Relaxed surfaces of Sr3P2O8 (R-3m)

Miller indices refer to the conventional cell with roughly a = 5.4 Å, c = 19.8 Å. A slab's termination, or an adsorbate's site, needn't be the most stable one. Unless it was free, the lattice is the bulk crystal's, which may come from another functional.

A (0001) slab (16 O, 4 P and 6 Sr atoms), relaxed in r2SCAN:
26
Lattice="5.3904 0 0 -2.6952 4.6682 0 0 0 27.0313" pbc="T T F"
Sr 0 0 7.849
O 2.695 0.109 8.201
O 1.442 2.28 8.201
O 3.949 2.28 8.201
P 2.695 1.556 8.737
O 0 0 10.154
Sr 0 3.112 10.16
O 2.695 1.556 10.278
P 0 0 11.689
O 0 1.459 12.196
O -1.431 3.938 12.196
O 1.431 3.938 12.196
Sr 2.695 1.556 12.713
Sr 0 3.112 14.319
O 1.264 0.73 14.836
O 4.126 0.73 14.836
O 2.695 3.209 14.836
P 0 0 15.342
O 0 3.112 16.754
O 0 0 16.877
Sr 2.695 1.556 16.872
P 0 3.112 18.294
O -1.253 2.389 18.831
O 1.253 2.389 18.831
O 0 4.559 18.831
Sr 0 0 19.182

A (01-15) slab (32 O, 8 P and 12 Sr atoms), relaxed in r2SCAN:
52
Lattice="5.3904 0 0 2.6952 10.2072 0 0 0 26.5978" pbc="T T F"
O 6.127 4.426 7.544
O 1.329 0.995 7.756
O 4.134 1.141 7.906
O 5.607 6.825 8.273
P 5.458 0.849 8.597
Sr 2.561 2.981 8.598
P 5.646 5.311 8.67
Sr 5.478 9.412 8.789
Sr 2.814 7.003 8.869
O 2.716 9.527 9.03
O 4.238 4.933 9.226
O 6.699 5.117 9.828
O 5.604 1.717 9.876
O 2.836 0.581 10.753
O 4.179 7.776 10.777
O 6.716 7.791 10.885
O 2.803 3.075 11.218
Sr 5.44 3.484 11.57
P 5.416 7.575 11.69
Sr 2.763 9.775 11.696
P 2.781 1.653 11.842
Sr 2.678 5.702 11.976
O 5.366 6.124 12.238
O 1.504 1.476 12.695
O 4.018 1.483 12.763
O 5.359 8.577 12.842
O 2.741 7.332 13.71
O 1.387 4.218 13.789
O 3.901 4.225 13.857
O 2.734 9.785 14.314
Sr 2.727 -0.001 14.576
P 2.624 4.048 14.71
Sr 5.337 6.133 14.856
P 2.684 8.333 14.863
Sr 5.355 2.218 14.982
O 2.602 2.626 15.334
O 6.774 8.118 15.667
O 2.569 5.121 15.799
O 3.921 8.132 15.775
O 4.096 0.584 16.724
O 5.192 3.985 16.676
O 1.167 0.768 17.326
O 5.384 6.382 17.522
Sr 5.286 8.905 17.684
Sr 2.622 6.497 17.763
P 5.15 0.391 17.882
Sr 2.844 2.72 17.954
P 5.338 4.852 17.956
O 2.494 9.083 18.279
O 1.271 4.56 18.646
O 4.076 4.707 18.797
O 4.668 1.276 19.008
